Relaxed structures from a DFT study of an adlayer of Me-amd on Al-terminated RuAl(100)

They can include metastable forms and reference structures, such as a clean host or a free molecule. Learned potentials proposed many of the starting structures, and made any amorphous part.

A slab (Al72C12H27N6Ru54), relaxed in rev-vdW-DF2 with the first 72 atoms held:
171
Lattice="12.6974 0 0 0 12.6974 0 0 0 30" pbc="T T F"
Al 0 0 6
Al 4.233 0 6
Al 8.465 0 6
Al 2.116 2.116 6
Al 6.349 2.116 6
Al 10.581 2.116 6
Al 0 4.233 6
Al 4.233 4.233 6
Al 8.465 4.233 6
Al 2.116 6.349 6
Al 6.349 6.349 6
Al 10.581 6.349 6
Al 0 8.465 6
Al 4.233 8.465 6
Al 8.465 8.465 6
Al 2.116 10.581 6
Al 6.349 10.581 6
Al 10.581 10.581 6
Ru 2.116 0 7.496
Ru 6.349 0 7.496
Ru 10.581 0 7.496
Ru 0 2.116 7.496
Ru 4.233 2.116 7.496
Ru 8.465 2.116 7.496
Ru 2.116 4.233 7.496
Ru 6.349 4.233 7.496
Ru 10.581 4.233 7.496
Ru 0 6.349 7.496
Ru 4.233 6.349 7.496
Ru 8.465 6.349 7.496
Ru 2.116 8.465 7.496
Ru 6.349 8.465 7.496
Ru 10.581 8.465 7.496
Ru 0 10.581 7.496
Ru 4.233 10.581 7.496
Ru 8.465 10.581 7.496
Al 0 0 8.993
Al 4.233 0 8.993
Al 8.465 0 8.993
Al 2.116 2.116 8.993
Al 6.349 2.116 8.993
Al 10.581 2.116 8.993
Al 0 4.233 8.993
Al 4.233 4.233 8.993
Al 8.465 4.233 8.993
Al 2.116 6.349 8.993
Al 6.349 6.349 8.993
Al 10.581 6.349 8.993
Al 0 8.465 8.993
Al 4.233 8.465 8.993
Al 8.465 8.465 8.993
Al 2.116 10.581 8.993
Al 6.349 10.581 8.993
Al 10.581 10.581 8.993
Ru 2.116 0 10.489
Ru 6.349 0 10.489
Ru 10.581 0 10.489
Ru 0 2.116 10.489
Ru 4.233 2.116 10.489
Ru 8.465 2.116 10.489
Ru 2.116 4.233 10.489
Ru 6.349 4.233 10.489
Ru 10.581 4.233 10.489
Ru 0 6.349 10.489
Ru 4.233 6.349 10.489
Ru 8.465 6.349 10.489
Ru 2.116 8.465 10.489
Ru 6.349 8.465 10.489
Ru 10.581 8.465 10.489
Ru 0 10.581 10.489
Ru 4.233 10.581 10.489
Ru 8.465 10.581 10.489
Al 2.119 2.123 11.947
Al 8.464 8.467 11.95
Al 4.243 0 11.952
Al 8.463 0.003 11.955
Al 6.357 2.106 11.966
Al 10.579 2.129 11.974
Al 4.226 4.24 11.962
Al 8.47 4.226 11.955
Al 12.691 4.233 11.969
Al 6.351 6.348 11.956
Al 10.59 6.346 11.966
Al 2.115 6.357 11.962
Al 0.016 8.454 11.985
Al 4.218 8.463 11.974
Al 2.114 10.567 11.956
Al 6.346 10.585 11.962
Al 10.578 10.593 11.963
Al 12.688 12.686 11.955
Ru 2.118 0.002 13.484
Ru 10.584 0.032 13.539
Ru 4.234 2.116 13.535
Ru 8.496 2.117 13.543
Ru 12.686 2.123 13.505
Ru 2.089 4.226 13.523
Ru 6.345 4.23 13.523
Ru 10.598 4.253 13.541
Ru 8.496 6.349 13.511
Ru 12.679 6.328 13.533
Ru 4.24 6.377 13.541
Ru 6.334 8.48 13.505
Ru 10.594 8.458 13.497
Ru 4.247 10.567 13.51
Ru 8.431 10.58 13.525
Ru 12.695 10.552 13.547
Ru 2.116 8.468 13.577
Ru 6.343 12.668 13.552
Al 0.006 0 14.747
Al 8.481 4.237 14.744
Al 2.097 6.342 14.732
Al 6.377 6.371 14.746
Al 8.467 8.461 14.734
Al 2.138 10.594 14.747
Al 10.558 10.579 14.742
Al 8.47 12.691 14.744
Al 2.093 2.111 14.752
Al 6.369 2.101 14.765
Al 4.21 4.253 14.759
Al 4.222 12.675 14.761
Al 10.628 2.178 14.949
Al 12.663 4.205 14.943
Al 10.617 6.381 14.938
Al 12.667 8.405 14.944
Al 4.257 8.503 14.95
Al 6.306 10.535 14.952
N 10.879 2.297 16.905
N 12.554 3.942 16.896
N 10.712 6.664 16.891
N 12.374 8.323 16.899
N 4.527 8.613 16.905
N 6.156 10.305 16.905
H 9.145 1.16 17.12
H 9.617 4.9 17.113
H 0.953 5.704 17.105
H 2.873 7.358 17.108
H 1.354 9.545 17.127
H 7.243 12.073 17.105
C 11.816 3.024 17.537
C 11.427 7.604 17.525
C 5.435 9.369 17.542
C 10.028 1.431 17.72
C 0.723 4.804 17.699
C 9.838 5.81 17.694
C 3.742 7.674 17.706
C 0.462 9.257 17.705
C 6.99 11.193 17.716
H 8.871 6.291 17.935
H 12.611 10.19 17.938
H 10.527 0.488 18.014
H 1.684 4.323 17.962
H 4.305 6.758 17.967
H 7.943 10.724 18.027
H 9.658 1.934 18.628
H 0.236 5.151 18.626
H 10.313 5.483 18.634
H 3.351 8.126 18.632
H 0.815 8.81 18.649
H 6.467 11.565 18.612
C 12.062 2.777 19.011
C 11.138 7.891 18.985
C 5.67 9.138 19.021
H 10.107 7.626 19.245
H 11.28 8.955 19.207
H 11.868 1.73 19.269
H 0.402 3.005 19.28
H 5.538 8.08 19.276
H 6.683 9.433 19.314
H 11.408 3.399 19.645
H 4.963 9.717 19.638
H 11.808 7.325 19.654

A slab (Al72C12H27N6Ru54), relaxed in rev-vdW-DF2 with the first 72 atoms held:
171
Lattice="12.6974 0 0 0 12.6974 0 0 0 30" pbc="T T F"
Al 0 0 6
Al 4.233 0 6
Al 8.465 0 6
Al 2.116 2.116 6
Al 6.349 2.116 6
Al 10.581 2.116 6
Al 0 4.233 6
Al 4.233 4.233 6
Al 8.465 4.233 6
Al 2.116 6.349 6
Al 6.349 6.349 6
Al 10.581 6.349 6
Al 0 8.465 6
Al 4.233 8.465 6
Al 8.465 8.465 6
Al 2.116 10.581 6
Al 6.349 10.581 6
Al 10.581 10.581 6
Ru 2.116 0 7.496
Ru 6.349 0 7.496
Ru 10.581 0 7.496
Ru 0 2.116 7.496
Ru 4.233 2.116 7.496
Ru 8.465 2.116 7.496
Ru 2.116 4.233 7.496
Ru 6.349 4.233 7.496
Ru 10.581 4.233 7.496
Ru 0 6.349 7.496
Ru 4.233 6.349 7.496
Ru 8.465 6.349 7.496
Ru 2.116 8.465 7.496
Ru 6.349 8.465 7.496
Ru 10.581 8.465 7.496
Ru 0 10.581 7.496
Ru 4.233 10.581 7.496
Ru 8.465 10.581 7.496
Al 0 0 8.993
Al 4.233 0 8.993
Al 8.465 0 8.993
Al 2.116 2.116 8.993
Al 6.349 2.116 8.993
Al 10.581 2.116 8.993
Al 0 4.233 8.993
Al 4.233 4.233 8.993
Al 8.465 4.233 8.993
Al 2.116 6.349 8.993
Al 6.349 6.349 8.993
Al 10.581 6.349 8.993
Al 0 8.465 8.993
Al 4.233 8.465 8.993
Al 8.465 8.465 8.993
Al 2.116 10.581 8.993
Al 6.349 10.581 8.993
Al 10.581 10.581 8.993
Ru 2.116 0 10.489
Ru 6.349 0 10.489
Ru 10.581 0 10.489
Ru 0 2.116 10.489
Ru 4.233 2.116 10.489
Ru 8.465 2.116 10.489
Ru 2.116 4.233 10.489
Ru 6.349 4.233 10.489
Ru 10.581 4.233 10.489
Ru 0 6.349 10.489
Ru 4.233 6.349 10.489
Ru 8.465 6.349 10.489
Ru 2.116 8.465 10.489
Ru 6.349 8.465 10.489
Ru 10.581 8.465 10.489
Ru 0 10.581 10.489
Ru 4.233 10.581 10.489
Ru 8.465 10.581 10.489
Al 2.119 2.123 11.947
Al 8.464 8.467 11.95
Al 4.243 0 11.952
Al 8.463 0.003 11.955
Al 6.357 2.106 11.966
Al 10.579 2.129 11.974
Al 4.226 4.24 11.962
Al 8.47 4.226 11.955
Al 12.691 4.233 11.969
Al 6.351 6.348 11.956
Al 10.59 6.346 11.966
Al 2.115 6.357 11.962
Al 0.016 8.454 11.985
Al 4.218 8.463 11.974
Al 2.114 10.567 11.956
Al 6.346 10.585 11.962
Al 10.578 10.593 11.963
Al 12.688 12.686 11.955
Ru 2.118 0.002 13.484
Ru 10.584 0.032 13.539
Ru 4.234 2.116 13.535
Ru 8.496 2.117 13.543
Ru 12.686 2.123 13.505
Ru 2.089 4.226 13.523
Ru 6.346 4.23 13.523
Ru 10.598 4.253 13.541
Ru 8.497 6.349 13.511
Ru 12.68 6.328 13.533
Ru 4.241 6.377 13.542
Ru 6.335 8.48 13.506
Ru 10.594 8.458 13.497
Ru 4.247 10.567 13.51
Ru 8.431 10.58 13.525
Ru 12.695 10.552 13.547
Ru 2.117 8.468 13.576
Ru 6.344 12.668 13.552
Al 0.007 0 14.747
Al 8.481 4.237 14.744
Al 2.097 6.342 14.732
Al 6.377 6.371 14.746
Al 8.467 8.461 14.734
Al 2.139 10.594 14.747
Al 10.558 10.579 14.741
Al 8.47 12.692 14.744
Al 2.093 2.111 14.752
Al 6.369 2.101 14.765
Al 4.21 4.253 14.759
Al 4.222 12.675 14.761
Al 10.628 2.177 14.949
Al 12.663 4.205 14.943
Al 10.618 6.382 14.939
Al 12.668 8.406 14.943
Al 4.258 8.503 14.95
Al 6.306 10.535 14.952
N 10.881 2.295 16.905
N 12.555 3.941 16.897
N 10.713 6.666 16.891
N 12.376 8.325 16.898
N 4.528 8.614 16.906
N 6.157 10.306 16.905
H 9.15 1.153 17.12
H 9.621 4.901 17.117
H 0.954 5.702 17.105
H 2.879 7.353 17.108
H 1.361 9.54 17.126
H 7.245 12.074 17.102
C 11.817 3.022 17.536
C 11.428 7.607 17.525
C 5.436 9.371 17.542
C 10.033 1.426 17.719
C 0.723 4.803 17.699
C 9.84 5.813 17.696
C 3.746 7.673 17.707
C 0.466 9.258 17.703
C 6.991 11.195 17.715
H 8.872 6.293 17.935
H 12.619 10.194 17.933
H 10.533 0.484 18.012
H 1.684 4.322 17.963
H 4.312 6.76 17.971
H 7.943 10.726 18.028
H 9.661 1.928 18.629
H 0.236 5.15 18.626
H 10.314 5.489 18.637
H 3.352 8.126 18.632
H 0.815 8.811 18.649
H 6.468 11.571 18.609
C 12.066 2.773 19.01
C 11.137 7.897 18.983
C 5.668 9.142 19.022
H 10.104 7.639 19.24
H 11.285 8.96 19.205
H 11.873 1.726 19.267
H 0.405 3.002 19.279
H 5.548 8.082 19.275
H 6.675 9.449 19.32
H 11.411 3.393 19.646
H 4.95 9.711 19.636
H 11.801 7.326 19.655

A slab (Al72C12H27N6Ru54), relaxed in rev-vdW-DF2 with the first 72 atoms held:
171
Lattice="12.6974 0 0 0 12.6974 0 0 0 30" pbc="T T F"
Al 0 0 6
Al 4.233 0 6
Al 8.465 0 6
Al 2.116 2.116 6
Al 6.349 2.116 6
Al 10.581 2.116 6
Al 0 4.233 6
Al 4.233 4.233 6
Al 8.465 4.233 6
Al 2.116 6.349 6
Al 6.349 6.349 6
Al 10.581 6.349 6
Al 0 8.465 6
Al 4.233 8.465 6
Al 8.465 8.465 6
Al 2.116 10.581 6
Al 6.349 10.581 6
Al 10.581 10.581 6
Ru 2.116 0 7.496
Ru 6.349 0 7.496
Ru 10.581 0 7.496
Ru 0 2.116 7.496
Ru 4.233 2.116 7.496
Ru 8.465 2.116 7.496
Ru 2.116 4.233 7.496
Ru 6.349 4.233 7.496
Ru 10.581 4.233 7.496
Ru 0 6.349 7.496
Ru 4.233 6.349 7.496
Ru 8.465 6.349 7.496
Ru 2.116 8.465 7.496
Ru 6.349 8.465 7.496
Ru 10.581 8.465 7.496
Ru 0 10.581 7.496
Ru 4.233 10.581 7.496
Ru 8.465 10.581 7.496
Al 0 0 8.993
Al 4.233 0 8.993
Al 8.465 0 8.993
Al 2.116 2.116 8.993
Al 6.349 2.116 8.993
Al 10.581 2.116 8.993
Al 0 4.233 8.993
Al 4.233 4.233 8.993
Al 8.465 4.233 8.993
Al 2.116 6.349 8.993
Al 6.349 6.349 8.993
Al 10.581 6.349 8.993
Al 0 8.465 8.993
Al 4.233 8.465 8.993
Al 8.465 8.465 8.993
Al 2.116 10.581 8.993
Al 6.349 10.581 8.993
Al 10.581 10.581 8.993
Ru 2.116 0 10.489
Ru 6.349 0 10.489
Ru 10.581 0 10.489
Ru 0 2.116 10.489
Ru 4.233 2.116 10.489
Ru 8.465 2.116 10.489
Ru 2.116 4.233 10.489
Ru 6.349 4.233 10.489
Ru 10.581 4.233 10.489
Ru 0 6.349 10.489
Ru 4.233 6.349 10.489
Ru 8.465 6.349 10.489
Ru 2.116 8.465 10.489
Ru 6.349 8.465 10.489
Ru 10.581 8.465 10.489
Ru 0 10.581 10.489
Ru 4.233 10.581 10.489
Ru 8.465 10.581 10.489
Al 2.114 2.11 11.947
Al 8.467 8.463 11.95
Al 4.239 -0.001 11.969
Al 8.46 0.007 11.955
Al 6.351 2.104 11.974
Al 10.573 2.127 11.965
Al 4.242 4.244 11.955
Al 8.467 4.23 11.955
Al 12.687 4.232 11.952
Al 6.352 6.336 11.963
Al 10.584 6.345 11.962
Al 2.119 6.363 11.956
Al 0.015 8.467 11.974
Al 4.217 8.475 11.984
Al 2.117 10.573 11.962
Al 6.34 10.584 11.966
Al 10.579 10.582 11.956
Al 0.007 12.69 11.962
Ru 2.144 0.007 13.523
Ru 10.585 0.002 13.523
Ru 4.244 2.109 13.506
Ru 8.434 2.116 13.543
Ru 12.696 2.116 13.535
Ru 2.115 4.231 13.484
Ru 6.346 4.2 13.539
Ru 8.499 6.35 13.525
Ru 4.235 6.378 13.547
Ru 12.683 6.362 13.51
Ru 10.596 8.45 13.506
Ru 6.337 8.472 13.497
Ru 4.251 10.601 13.533
Ru 8.434 10.581 13.511
Ru 12.69 10.553 13.542
Ru 6.332 12.676 13.54
Ru 10.586 4.261 13.552
Ru 2.117 8.461 13.577
Al 4.226 4.232 14.747
Al 8.46 4.238 14.744
Al 2.094 6.336 14.747
Al 6.372 6.351 14.741
Al 8.463 8.469 14.734
Al 2.135 10.588 14.732
Al 10.553 10.559 14.746
Al 8.449 12.693 14.743
Al 2.14 2.122 14.752
Al 10.561 2.131 14.765
Al 0.011 4.255 14.761
Al 0.022 12.676 14.76
Al 4.268 0.027 14.943
Al 6.302 2.055 14.949
Al 12.673 8.426 14.95
Al 4.263 8.524 14.944
Al 6.313 10.548 14.937
Al 10.625 6.394 14.952
N 4.378 0.288 16.897
N 6.052 1.934 16.905
N 10.779 6.619 16.906
N 12.409 8.312 16.905
N 4.562 8.604 16.899
N 6.222 10.265 16.89
H 7.784 3.074 17.12
H 9.692 4.851 17.102
H 2.891 7.373 17.128
H 1.367 9.565 17.105
H 3.285 11.221 17.104
H 7.315 12.029 17.111
C 5.117 1.206 17.537
C 11.504 7.552 17.543
C 5.51 9.322 17.524
C 6.902 2.801 17.72
C 9.95 5.728 17.716
C 3.784 7.664 17.704
C 0.501 9.247 17.706
C 7.097 11.119 17.692
C 3.514 12.12 17.699
H 4.336 6.733 17.934
H 8.065 10.639 17.931
H 6.402 3.743 18.014
H 9 6.196 18.037
H 12.636 10.162 17.975
H 2.552 12.599 17.964
H 7.273 2.298 18.628
H 10.478 5.348 18.606
H 0.896 8.79 18.628
H 6.623 11.445 18.634
H 4.003 11.773 18.625
H 3.431 8.107 18.651
C 4.871 1.45 19.012
C 11.28 7.774 19.025
C 5.803 9.033 18.982
H 5.669 7.967 19.201
H 6.832 9.304 19.242
H 3.836 1.218 19.283
H 5.062 2.499 19.27
H 10.269 7.475 19.324
H 11.412 8.83 19.286
H 5.53 0.832 19.645
H 11.993 7.192 19.633
H 5.13 9.591 19.654

A slab (Al72C12H27N6Ru54), relaxed in rev-vdW-DF2 with the first 72 atoms held:
171
Lattice="12.6974 0 0 0 12.6974 0 0 0 30" pbc="T T F"
Al 0 0 6
Al 4.233 0 6
Al 8.465 0 6
Al 2.116 2.116 6
Al 6.349 2.116 6
Al 10.581 2.116 6
Al 0 4.233 6
Al 4.233 4.233 6
Al 8.465 4.233 6
Al 2.116 6.349 6
Al 6.349 6.349 6
Al 10.581 6.349 6
Al 0 8.465 6
Al 4.233 8.465 6
Al 8.465 8.465 6
Al 2.116 10.581 6
Al 6.349 10.581 6
Al 10.581 10.581 6
Ru 2.116 0 7.496
Ru 6.349 0 7.496
Ru 10.581 0 7.496
Ru 0 2.116 7.496
Ru 4.233 2.116 7.496
Ru 8.465 2.116 7.496
Ru 2.116 4.233 7.496
Ru 6.349 4.233 7.496
Ru 10.581 4.233 7.496
Ru 0 6.349 7.496
Ru 4.233 6.349 7.496
Ru 8.465 6.349 7.496
Ru 2.116 8.465 7.496
Ru 6.349 8.465 7.496
Ru 10.581 8.465 7.496
Ru 0 10.581 7.496
Ru 4.233 10.581 7.496
Ru 8.465 10.581 7.496
Al 0 0 8.993
Al 4.233 0 8.993
Al 8.465 0 8.993
Al 2.116 2.116 8.993
Al 6.349 2.116 8.993
Al 10.581 2.116 8.993
Al 0 4.233 8.993
Al 4.233 4.233 8.993
Al 8.465 4.233 8.993
Al 2.116 6.349 8.993
Al 6.349 6.349 8.993
Al 10.581 6.349 8.993
Al 0 8.465 8.993
Al 4.233 8.465 8.993
Al 8.465 8.465 8.993
Al 2.116 10.581 8.993
Al 6.349 10.581 8.993
Al 10.581 10.581 8.993
Ru 2.116 0 10.489
Ru 6.349 0 10.489
Ru 10.581 0 10.489
Ru 0 2.116 10.489
Ru 4.233 2.116 10.489
Ru 8.465 2.116 10.489
Ru 2.116 4.233 10.489
Ru 6.349 4.233 10.489
Ru 10.581 4.233 10.489
Ru 0 6.349 10.489
Ru 4.233 6.349 10.489
Ru 8.465 6.349 10.489
Ru 2.116 8.465 10.489
Ru 6.349 8.465 10.489
Ru 10.581 8.465 10.489
Ru 0 10.581 10.489
Ru 4.233 10.581 10.489
Ru 8.465 10.581 10.489
Al 2.119 2.123 11.947
Al 6.339 6.343 11.949
Al 8.471 8.475 11.949
Al 12.691 12.695 11.946
Al 8.464 0.013 11.963
Al 6.363 2.109 11.968
Al 10.57 2.12 11.973
Al 4.233 4.242 11.967
Al 8.469 4.217 11.97
Al 12.693 4.243 11.973
Al 2.104 6.349 11.964
Al 10.596 6.345 11.97
Al 0.008 8.45 11.968
Al 4.228 8.466 11.961
Al 2.118 10.573 11.951
Al 6.348 10.586 11.961
Al 10.572 10.581 11.967
Al 4.24 12.696 11.951
Ru 10.587 0.025 13.534
Ru 4.23 2.116 13.523
Ru 12.685 2.128 13.488
Ru 2.091 4.227 13.534
Ru 6.373 4.231 13.54
Ru 10.581 4.233 13.525
Ru 8.479 6.335 13.465
Ru 4.234 6.38 13.54
Ru 10.583 8.441 13.539
Ru 2.149 8.47 13.539
Ru 6.333 8.481 13.493
Ru 0 10.583 13.523
Ru 4.244 10.569 13.519
Ru 8.433 10.579 13.54
Ru 2.118 12.696 13.495
Ru 6.343 12.665 13.539
Ru 8.499 2.153 13.584
Ru 12.661 6.314 13.584
Al 0.005 0.025 14.75
Al 8.468 0.014 14.737
Al 6.359 2.095 14.747
Al 2.103 6.345 14.737
Al 6.378 6.371 14.73
Al 8.443 8.435 14.73
Al 0.021 8.454 14.747
Al 2.091 2.111 14.75
Al 4.233 4.253 14.752
Al 2.134 10.586 14.762
Al 10.561 10.581 14.752
Al 4.228 12.68 14.762
Al 8.513 4.286 14.946
Al 10.528 6.301 14.946
Al 10.63 2.167 14.951
Al 12.646 4.183 14.951
Al 4.277 8.503 14.951
Al 6.31 10.537 14.951
N 10.926 2.228 16.902
N 12.582 3.89 16.903
N 8.535 4.62 16.895
N 10.191 6.283 16.895
N 4.522 8.632 16.905
N 6.178 10.297 16.904
H 9.228 1.035 17.107
H 7.355 2.913 17.126
H 1.056 5.603 17.105
H 2.8 7.475 17.104
H 11.884 7.482 17.128
H 7.313 12.035 17.103
C 11.847 2.967 17.539
C 9.239 5.574 17.521
C 5.439 9.377 17.542
C 10.11 1.319 17.704
C 7.606 3.823 17.694
C 0.782 4.72 17.704
C 10.975 7.222 17.693
C 3.671 7.761 17.714
C 7.038 11.161 17.713
H 6.652 4.348 17.897
H 10.439 8.171 17.892
H 10.639 0.383 17.966
H 1.724 4.203 17.97
H 4.177 6.825 18.018
H 7.979 10.667 18.021
H 9.735 1.785 18.63
H 0.309 5.093 18.627
H 3.282 8.264 18.614
H 6.528 11.545 18.612
H 8.041 3.497 18.653
H 11.302 6.794 18.655
C 12.087 2.723 19.016
C 8.916 5.9 18.966
C 5.664 9.152 19.023
H 7.869 5.674 19.198
H 9.087 6.963 19.175
H 11.903 1.675 19.277
H 0.421 2.963 19.296
H 5.46 8.111 19.298
H 6.699 9.38 19.303
H 11.42 3.341 19.641
H 5.007 9.791 19.636
H 9.543 5.322 19.666

A slab (Al72C16H36N8Ru54), relaxed in rev-vdW-DF2 with the first 72 atoms held:
186
Lattice="12.6974 0 0 0 12.6974 0 0 0 30" pbc="T T F"
Al 0 0 6
Al 4.233 0 6
Al 8.465 0 6
Al 2.116 2.116 6
Al 6.349 2.116 6
Al 10.581 2.116 6
Al 0 4.233 6
Al 4.233 4.233 6
Al 8.465 4.233 6
Al 2.116 6.349 6
Al 6.349 6.349 6
Al 10.581 6.349 6
Al 0 8.465 6
Al 4.233 8.465 6
Al 8.465 8.465 6
Al 2.116 10.581 6
Al 6.349 10.581 6
Al 10.581 10.581 6
Ru 2.116 0 7.496
Ru 6.349 0 7.496
Ru 10.581 0 7.496
Ru 0 2.116 7.496
Ru 4.233 2.116 7.496
Ru 8.465 2.116 7.496
Ru 2.116 4.233 7.496
Ru 6.349 4.233 7.496
Ru 10.581 4.233 7.496
Ru 0 6.349 7.496
Ru 4.233 6.349 7.496
Ru 8.465 6.349 7.496
Ru 2.116 8.465 7.496
Ru 6.349 8.465 7.496
Ru 10.581 8.465 7.496
Ru 0 10.581 7.496
Ru 4.233 10.581 7.496
Ru 8.465 10.581 7.496
Al 0 0 8.993
Al 4.233 0 8.993
Al 8.465 0 8.993
Al 2.116 2.116 8.993
Al 6.349 2.116 8.993
Al 10.581 2.116 8.993
Al 0 4.233 8.993
Al 4.233 4.233 8.993
Al 8.465 4.233 8.993
Al 2.116 6.349 8.993
Al 6.349 6.349 8.993
Al 10.581 6.349 8.993
Al 0 8.465 8.993
Al 4.233 8.465 8.993
Al 8.465 8.465 8.993
Al 2.116 10.581 8.993
Al 6.349 10.581 8.993
Al 10.581 10.581 8.993
Ru 2.116 0 10.489
Ru 6.349 0 10.489
Ru 10.581 0 10.489
Ru 0 2.116 10.489
Ru 4.233 2.116 10.489
Ru 8.465 2.116 10.489
Ru 2.116 4.233 10.489
Ru 6.349 4.233 10.489
Ru 10.581 4.233 10.489
Ru 0 6.349 10.489
Ru 4.233 6.349 10.489
Ru 8.465 6.349 10.489
Ru 2.116 8.465 10.489
Ru 6.349 8.465 10.489
Ru 10.581 8.465 10.489
Ru 0 10.581 10.489
Ru 4.233 10.581 10.489
Ru 8.465 10.581 10.489
Al 2.116 2.116 11.945
Al 8.465 8.465 11.945
Al 8.463 0.011 11.959
Al 6.364 2.104 11.983
Al 10.566 2.128 11.983
Al 4.231 4.244 11.96
Al 8.467 4.221 11.959
Al 12.687 4.235 11.964
Al 6.35 6.337 11.96
Al 10.591 6.346 11.964
Al 2.114 6.36 11.959
Al 0.015 8.453 11.983
Al 4.217 8.477 11.983
Al 2.118 10.57 11.959
Al 6.339 10.584 11.964
Al 10.58 10.593 11.96
Al 0.001 12.686 11.96
Al 4.243 12.695 11.964
Ru 2.149 0.003 13.503
Ru 10.586 0.031 13.539
Ru 4.245 2.108 13.499
Ru 12.684 2.125 13.499
Ru 2.084 4.229 13.503
Ru 6.343 4.202 13.539
Ru 10.6 4.253 13.536
Ru 12.679 6.329 13.536
Ru 4.238 6.38 13.539
Ru 8.497 6.352 13.503
Ru 6.336 8.473 13.499
Ru 10.594 8.457 13.499
Ru 4.251 10.601 13.536
Ru 8.432 10.578 13.503
Ru 12.692 10.55 13.539
Ru 6.33 12.677 13.536
Ru 8.465 2.116 13.573
Ru 2.116 8.465 13.573
Al 0.027 0.001 14.738
Al 2.116 2.116 14.731
Al 4.206 4.231 14.738
Al 8.483 4.243 14.732
Al 2.099 6.338 14.732
Al 6.375 6.35 14.738
Al 8.465 8.465 14.731
Al 2.134 10.592 14.732
Al 10.555 10.58 14.738
Al 8.447 12.687 14.732
Al 4.267 0.031 14.937
Al 6.319 2.058 14.942
Al 10.611 2.175 14.942
Al 12.662 4.201 14.937
Al 10.616 6.38 14.937
Al 12.668 8.406 14.942
Al 4.262 8.523 14.943
Al 6.314 10.55 14.937
N 4.37 0.307 16.892
N 6.025 1.973 16.901
N 10.903 2.26 16.901
N 12.559 3.926 16.893
N 10.718 6.656 16.892
N 12.375 8.321 16.901
N 4.556 8.609 16.901
N 6.211 10.275 16.892
H 9.229 1.038 17.124
H 7.698 3.197 17.125
H 9.651 4.879 17.113
H 0.929 5.704 17.112
H 2.884 7.383 17.124
H 1.353 9.542 17.125
H 3.303 11.226 17.112
H 7.277 12.054 17.111
C 5.081 1.25 17.527
C 11.846 2.984 17.527
C 11.431 7.599 17.527
C 5.499 9.333 17.527
C 10.119 1.326 17.706
C 6.808 2.909 17.706
C 0.722 4.792 17.696
C 9.857 5.791 17.696
C 3.773 7.673 17.706
C 0.462 9.256 17.705
C 7.071 11.142 17.696
C 3.508 12.139 17.696
H 10.667 0.393 17.94
H 6.259 3.842 17.938
H 1.696 4.326 17.939
H 8.882 6.258 17.937
H 4.323 6.741 17.94
H 12.612 10.19 17.938
H 8.046 10.676 17.938
H 2.533 12.605 17.936
H 9.761 1.773 18.649
H 7.164 2.464 18.65
H 0.242 5.116 18.635
H 10.336 5.469 18.636
H 3.415 8.119 18.649
H 0.818 8.81 18.65
H 6.591 11.466 18.635
H 3.987 11.816 18.636
C 4.791 1.535 18.987
C 12.134 2.7 18.988
C 11.141 7.885 18.987
C 5.787 9.049 18.988
H 3.763 1.262 19.247
H 12 1.635 19.209
H 4.925 2.602 19.207
H 0.465 2.973 19.25
H 10.112 7.613 19.247
H 5.654 7.983 19.209
H 11.276 8.95 19.207
H 6.815 9.323 19.249
H 5.466 0.976 19.656
H 11.458 3.261 19.656
H 11.815 7.324 19.656
H 5.111 9.609 19.656
